Relaxed surfaces of Pt3Si4Ga2 (Pmmn)

Miller indices refer to the conventional cell with roughly a = 4.1 Å, b = 12.3 Å, c = 5.8 Å. A slab's termination, or an adsorbate's site, needn't be the most stable one. Unless it was free, the lattice is the bulk crystal's, which may come from another functional.

A (031) slab (16 Ga, 24 Pt and 32 Si atoms), relaxed in r2SCAN:
72
Lattice="4.1033 0 0 0 21.3276 0 0 0 26.0404" pbc="T T F"
Si 1.026 8.899 7.162
Ga 3.077 19.638 7.233
Si 1.026 1.838 7.253
Si 3.077 5.34 7.274
Ga 3.077 12.487 7.256
Si 1.026 16.145 7.292
Pt 3.077 2.961 7.898
Pt 1.026 6.575 7.929
Pt 3.077 9.96 7.928
Pt 3.077 17.233 8.04
Pt 1.026 13.846 8.078
Pt 1.026 20.885 8.12
Si 3.077 7.682 8.717
Ga 1.026 11.301 8.716
Si 3.077 0.695 8.833
Si 3.077 14.908 8.836
Ga 1.026 4.173 8.861
Si 1.026 18.451 8.863
Si 1.026 6.538 10.402
Si 3.077 10.065 10.403
Ga 3.077 3.08 10.489
Si 1.026 13.582 10.487
Si 1.026 20.844 10.536
Ga 3.077 17.2 10.581
Pt 3.077 7.666 11.151
Pt 3.077 0.644 11.317
Pt 1.026 11.262 11.327
Pt 3.077 14.665 11.303
Pt 1.026 18.562 11.394
Pt 1.026 4.309 11.482
Si 3.077 12.365 12.12
Ga 1.026 16.02 12.139
Si 1.026 1.88 12.211
Si 3.077 5.433 12.229
Ga 1.026 8.843 12.235
Si 3.077 19.642 12.181
Ga 3.077 7.759 13.806
Si 1.026 11.17 13.811
Si 3.077 14.722 13.829
Ga 3.077 0.582 13.901
Si 1.026 4.237 13.92
Si 1.026 18.288 13.86
Pt 3.077 12.293 14.559
Pt 3.077 19.367 14.647
Pt 1.026 1.937 14.738
Pt 3.077 5.341 14.713
Pt 1.026 15.958 14.723
Pt 1.026 8.937 14.89
Si 3.077 17.086 15.504
Ga 1.026 20.73 15.459
Si 3.077 3.02 15.554
Si 1.026 6.537 15.637
Si 3.077 10.064 15.639
Ga 1.026 13.523 15.551
Si 1.026 1.694 17.205
Ga 3.077 12.429 17.179
Si 1.026 15.907 17.207
Si 3.077 19.479 17.177
Ga 3.077 5.302 17.325
Si 1.026 8.921 17.323
Pt 3.077 17.045 17.921
Pt 3.077 2.756 17.962
Pt 1.026 20.697 18.001
Pt 1.026 6.642 18.113
Pt 3.077 10.028 18.112
Pt 1.026 13.641 18.143
Si 3.077 0.458 18.748
Ga 1.026 4.116 18.784
Si 1.026 11.262 18.766
Si 3.077 14.764 18.788
Ga 1.026 18.291 18.807
Si 3.077 7.703 18.878

A (101) slab (16 Ga, 24 Pt and 32 Si atoms), relaxed in r2SCAN:
72
Lattice="7.1014 0 0 0 12.3501 0 0 0 26.046" pbc="T T F"
Ga 1.792 0.996 7.214
Si 5.305 3.088 7.197
Ga 1.792 5.179 7.214
Si 5.4 7.204 7.288
Si 5.4 11.321 7.288
Si 1.813 9.263 7.405
Pt 6.439 1.084 7.927
Pt 6.439 5.091 7.927
Pt 3.013 3.088 8.068
Pt 3.097 7.27 8.067
Pt 6.509 9.263 8.061
Pt 3.097 11.256 8.067
Si 4.152 1.023 8.774
Si 0.574 3.088 8.795
Si 4.152 5.152 8.774
Ga 0.628 7.155 8.84
Ga 0.628 11.37 8.84
Si 4.221 9.263 8.871
Ga 6.516 0.975 10.486
Si 2.878 3.088 10.47
Ga 6.516 5.2 10.486
Si 3.006 7.208 10.505
Si 6.576 9.263 10.549
Si 3.006 11.317 10.505
Pt 4.04 1.087 11.242
Pt 4.04 5.088 11.242
Pt 4.153 9.263 11.316
Pt 0.594 3.088 11.36
Pt 0.732 7.264 11.443
Pt 0.732 11.261 11.443
Si 1.753 1.04 12.145
Si 1.753 5.135 12.145
Si 5.278 3.088 12.17
Ga 5.352 7.157 12.203
Si 1.872 9.263 12.235
Ga 5.352 11.368 12.203
Ga 4.109 0.982 13.842
Si 0.488 3.088 13.811
Ga 4.109 5.193 13.842
Si 0.607 7.215 13.901
Si 4.183 9.263 13.876
Si 0.607 11.31 13.901
Pt 1.628 1.089 14.603
Pt 1.628 5.086 14.603
Pt 5.308 3.088 14.73
Pt 1.765 9.263 14.686
Pt 5.421 7.262 14.804
Pt 5.421 11.263 14.804
Si 6.455 1.033 15.541
Si 2.885 3.088 15.497
Si 6.455 5.142 15.541
Ga 2.945 7.15 15.56
Si 6.583 9.263 15.576
Ga 2.945 11.375 15.56
Ga 1.731 0.98 17.206
Si 5.24 3.088 17.175
Ga 1.731 5.195 17.206
Si 5.309 7.198 17.272
Si 1.786 9.263 17.251
Si 5.309 11.327 17.272
Pt 6.364 1.094 17.979
Pt 2.952 3.088 17.985
Pt 6.364 5.081 17.979
Pt 6.448 9.263 17.978
Pt 3.022 7.259 18.119
Pt 3.022 11.267 18.119
Si 0.547 3.088 18.641
Si 4.061 1.029 18.758
Si 4.061 5.146 18.758
Ga 0.567 7.171 18.832
Si 4.156 9.263 18.849
Ga 0.567 11.354 18.832

A (010) slab (8 Ga, 12 Pt and 16 Si atoms), relaxed in r2SCAN:
36
Lattice="4.1033 0 0 0 11.592 0 0 0 26.5701" pbc="T T F"
Si 3.077 8.497 7.3
Si 3.077 5.83 7.415
Pt 1.026 7.204 7.358
Ga 1.026 0.143 9.022
Si 1.026 2.719 9.116
Pt 3.077 4.059 9.129
Pt 3.077 10.099 9.129
Si 1.026 8.777 9.164
Ga 1.026 5.606 9.297
Ga 3.077 0.067 11.15
Si 3.077 2.874 11.24
Ga 3.077 5.836 11.163
Pt 1.026 7.428 11.227
Si 3.077 8.791 11.214
Pt 1.026 1.595 11.409
Si 1.026 5.841 13.235
Si 1.026 8.815 13.231
Si 1.026 0.045 13.335
Si 1.026 3.019 13.339
Pt 3.077 4.35 13.261
Pt 3.077 10.146 13.309
Pt 1.026 7.391 15.161
Pt 1.026 1.632 15.343
Si 3.077 8.67 15.33
Ga 3.077 0.04 15.408
Si 3.077 2.995 15.357
Ga 3.077 5.863 15.42
Ga 1.026 11.402 17.273
Si 1.026 2.981 17.406
Pt 3.077 4.303 17.441
Pt 3.077 9.855 17.441
Ga 1.026 5.939 17.548
Si 1.026 8.515 17.454
Si 3.077 0.034 19.155
Pt 1.026 1.408 19.212
Si 3.077 2.701 19.27

A (021) slab (12 Ga, 18 Pt and 24 Si atoms), relaxed in r2SCAN:
54
Lattice="4.1033 0 0 0 16.9381 0 0 0 26.7662" pbc="T T F"
Si 1.026 0.382 7.263
Ga 1.026 12.359 7.566
Pt 1.026 14.909 7.671
Ga 3.077 3.769 7.808
Pt 3.077 1.264 8.157
Si 1.026 7.226 8.522
Si 3.077 15.733 8.532
Pt 1.026 4.836 8.903
Si 3.077 10.712 9.132
Si 1.026 2.308 9.196
Pt 3.077 8.256 9.319
Si 3.077 5.836 9.806
Si 1.026 14.168 9.931
Pt 1.026 11.748 10.208
Ga 1.026 9.222 10.548
Ga 3.077 0.718 10.645
Pt 3.077 15.07 10.93
Si 3.077 12.637 11.241
Si 1.026 4.294 11.258
Pt 1.026 1.897 11.699
Ga 3.077 7.8 11.912
Ga 1.026 16.22 12.02
Pt 3.077 5.252 12.215
Si 1.026 11.188 12.634
Si 3.077 2.813 12.693
Pt 1.026 8.775 13.135
Si 1.026 6.261 13.359
Si 3.077 14.644 13.407
Pt 3.077 12.129 13.631
Si 1.026 1.153 14.074
Si 3.077 9.716 14.133
Pt 1.026 15.653 14.551
Ga 3.077 4.685 14.747
Ga 1.026 13.104 14.855
Pt 3.077 2.07 15.068
Si 1.026 8.268 15.525
Si 3.077 16.611 15.509
Pt 1.026 5.835 15.836
Ga 1.026 3.248 16.121
Ga 3.077 11.683 16.219
Pt 3.077 9.156 16.558
Si 3.077 6.737 16.835
Si 1.026 15.069 16.961
Pt 1.026 12.649 17.447
Si 3.077 1.659 17.57
Si 1.026 10.193 17.635
Pt 3.077 16.069 17.863
Si 1.026 5.172 18.234
Si 3.077 13.679 18.245
Pt 1.026 2.702 18.609
Ga 1.026 0.198 18.958
Pt 3.077 5.995 19.095
Ga 3.077 8.546 19.2
Si 3.077 3.585 19.503

A (010) slab (4 Ga, 6 Pt and 8 Si atoms), relaxed in RPBE:
18
Lattice="4.1701 0 0 0 5.8694 0 0 0 24.7855" pbc="T T F"
Ga 1.043 0.13 6.946
Si 1.043 2.877 7.15
Pt 3.128 4.304 7.292
Si 3.128 2.839 9.202
Si 3.128 5.862 9.225
Pt 1.043 1.514 9.297
Pt 3.128 4.245 11.233
Si 1.043 2.891 11.384
Ga 1.043 5.85 11.386
Ga 3.128 0.019 13.399
Si 3.128 2.978 13.402
Pt 1.043 1.624 13.552
Pt 3.128 4.355 15.489
Si 1.043 0.007 15.561
Si 1.043 3.03 15.583
Pt 1.043 1.565 17.493
Si 3.128 2.992 17.636
Ga 3.128 5.74 17.84

A (010) slab with H added as an adsorbate (8 Ga, 1 H, 12 Pt and 16 Si atoms), relaxed in RPBE with the first 24 atoms held:
37
Lattice="4.1701 5.8694 0 -4.1701 5.8694 0 0 0 24.7855" pbc="T T F"
Ga -3.128 5.999 5.696
Ga 1.043 5.999 5.696
Si 1.043 2.877 5.9
Si 1.043 8.746 5.9
Pt -1.043 4.304 6.042
Pt -1.043 10.174 6.042
Pt 1.043 1.514 8.047
Si -1.043 2.839 7.952
Si -1.043 5.862 7.975
Si 3.128 5.862 7.975
Pt 1.043 7.384 8.047
Si -1.043 8.709 7.952
Pt -1.043 4.245 9.983
Pt -1.043 10.115 9.983
Si 1.043 2.891 10.134
Ga -3.128 5.85 10.136
Ga 1.043 5.85 10.136
Si 1.043 8.761 10.134
Ga -1.043 5.889 12.149
Ga 3.128 5.889 12.149
Si -1.043 2.978 12.152
Si -1.043 8.847 12.152
Pt 1.043 1.624 12.302
Pt 1.043 7.493 12.302
Pt -1.044 4.376 14.247
Si 1.021 3.051 14.312
Si -3.099 5.881 14.288
Si 1.014 5.881 14.287
Si 1.062 8.92 14.313
Pt -1.044 10.21 14.287
Pt 1.045 1.594 16.22
Pt 1.041 7.462 16.219
Ga 3.129 5.978 16.278
Si -1.042 8.767 16.331
Si -1.043 3.044 16.445
Ga -1.041 5.786 16.567
H -1.038 9.673 17.569

A (010) slab with H added as an adsorbate (8 Ga, 1 H, 12 Pt and 16 Si atoms), relaxed in RPBE with the first 24 atoms held:
37
Lattice="4.1701 5.8694 0 -4.1701 5.8694 0 0 0 24.7855" pbc="T T F"
Ga -3.128 5.999 5.696
Ga 1.043 5.999 5.696
Si 1.043 2.877 5.9
Si 1.043 8.746 5.9
Pt -1.043 4.304 6.042
Pt -1.043 10.174 6.042
Pt 1.043 1.514 8.047
Si -1.043 2.839 7.952
Si -1.043 5.862 7.975
Si 3.128 5.862 7.975
Pt 1.043 7.384 8.047
Si -1.043 8.709 7.952
Pt -1.043 4.245 9.983
Pt -1.043 10.115 9.983
Si 1.043 2.891 10.134
Ga -3.128 5.85 10.136
Ga 1.043 5.85 10.136
Si 1.043 8.761 10.134
Ga -1.043 5.889 12.149
Ga 3.128 5.889 12.149
Si -1.043 2.978 12.152
Si -1.043 8.847 12.152
Pt 1.043 1.624 12.302
Pt 1.043 7.493 12.302
Pt -1.026 4.332 14.247
Si -3.12 5.846 14.268
Si 1.04 5.855 14.261
Pt -1.029 10.244 14.26
Si 1.07 2.979 14.372
Si 1.045 8.879 14.351
Pt 1.041 7.351 16.227
Pt -3.108 7.31 16.278
Si -1.08 8.736 16.303
Si -1.061 2.921 16.373
Ga -0.957 5.634 16.651
Ga 2.827 5.491 16.791
H -3.846 6.138 17.339

A (010) slab (8 Ga, 12 Pt and 16 Si atoms), relaxed in RPBE with the first 24 atoms held:
36
Lattice="4.1701 5.8694 0 -4.1701 5.8694 0 0 0 24.7855" pbc="T T F"
Ga -3.128 5.999 5.696
Ga 1.043 5.999 5.696
Si 1.043 2.877 5.9
Si 1.043 8.746 5.9
Pt -1.043 4.304 6.042
Pt -1.043 10.174 6.042
Pt 1.043 1.514 8.047
Si -1.043 2.839 7.952
Si -1.043 5.862 7.975
Si 3.128 5.862 7.975
Pt 1.043 7.384 8.047
Si -1.043 8.709 7.952
Pt -1.043 4.245 9.983
Pt -1.043 10.115 9.983
Si 1.043 2.891 10.134
Ga -3.128 5.85 10.136
Ga 1.043 5.85 10.136
Si 1.043 8.761 10.134
Ga -1.043 5.889 12.149
Ga 3.128 5.889 12.149
Si -1.043 2.978 12.152
Si -1.043 8.847 12.152
Pt 1.043 1.624 12.302
Pt 1.043 7.493 12.302
Pt -1.042 4.357 14.245
Pt -1.042 10.227 14.243
Si 1.043 3.032 14.331
Si -3.128 5.873 14.308
Si 1.043 5.873 14.308
Si 1.042 8.901 14.332
Pt 1.042 1.562 16.24
Pt 1.043 7.43 16.24
Si -1.043 2.981 16.386
Si -1.042 8.851 16.385
Ga -1.045 5.735 16.612
Ga 3.128 5.733 16.611

A (010) slab with CO added as an adsorbate (1 C, 8 Ga, 1 O, 12 Pt and 16 Si atoms), relaxed in RPBE with the first 24 atoms held:
38
Lattice="4.1701 5.8694 0 -4.1701 5.8694 0 0 0 24.7855" pbc="T T F"
Ga -3.128 5.999 5.696
Ga 1.043 5.999 5.696
Si 1.043 2.877 5.9
Si 1.043 8.746 5.9
Pt -1.043 4.304 6.042
Pt -1.043 10.174 6.042
Pt 1.043 1.514 8.047
Si -1.043 2.839 7.952
Si -1.043 5.862 7.975
Si 3.128 5.862 7.975
Pt 1.043 7.384 8.047
Si -1.043 8.709 7.952
Pt -1.043 4.245 9.983
Pt -1.043 10.115 9.983
Si 1.043 2.891 10.134
Ga -3.128 5.85 10.136
Ga 1.043 5.85 10.136
Si 1.043 8.761 10.134
Ga -1.043 5.889 12.149
Ga 3.128 5.889 12.149
Si -1.043 2.978 12.152
Si -1.043 8.847 12.152
Pt 1.043 1.624 12.302
Pt 1.043 7.493 12.302
Pt -1.021 4.35 14.225
Pt -1.064 10.22 14.225
Si 1.042 5.881 14.293
Si 1.042 8.916 14.307
Si 1.043 2.927 14.44
Si -3.127 5.934 14.368
Pt 1.042 7.47 16.236
Si -1.094 3.063 16.399
Si -0.993 8.932 16.399
Pt 1.041 1.603 16.546
Ga -0.931 5.727 16.547
Ga 3.015 5.727 16.546
C -3.128 7.183 18.466
O -3.129 7.087 19.619

A (010) slab with CO added as an adsorbate (1 C, 8 Ga, 1 O, 12 Pt and 16 Si atoms), relaxed in RPBE with the first 24 atoms held:
38
Lattice="4.1701 5.8694 0 -4.1701 5.8694 0 0 0 24.7855" pbc="T T F"
Ga -3.128 5.999 5.696
Ga 1.043 5.999 5.696
Si 1.043 2.877 5.9
Si 1.043 8.746 5.9
Pt -1.043 4.304 6.042
Pt -1.043 10.174 6.042
Pt 1.043 1.514 8.047
Si -1.043 2.839 7.952
Si -1.043 5.862 7.975
Si 3.128 5.862 7.975
Pt 1.043 7.384 8.047
Si -1.043 8.709 7.952
Pt -1.043 4.245 9.983
Pt -1.043 10.115 9.983
Si 1.043 2.891 10.134
Ga -3.128 5.85 10.136
Ga 1.043 5.85 10.136
Si 1.043 8.761 10.134
Ga -1.043 5.889 12.149
Ga 3.128 5.889 12.149
Si -1.043 2.978 12.152
Si -1.043 8.847 12.152
Pt 1.043 1.624 12.302
Pt 1.043 7.493 12.302
Pt -1.043 4.382 14.24
Si 1.022 3.069 14.288
Si -3.12 5.885 14.314
Si 1.034 5.883 14.312
Si 1.062 8.938 14.288
Pt -1.042 10.226 14.297
Pt 1.025 1.616 16.192
Pt 1.056 7.483 16.188
Si -1.043 8.73 16.301
Si -1.043 3.042 16.428
Ga 3.125 5.914 16.451
Ga -1.047 5.764 16.629
C -1.031 10.059 17.816
O -1.019 10.003 19
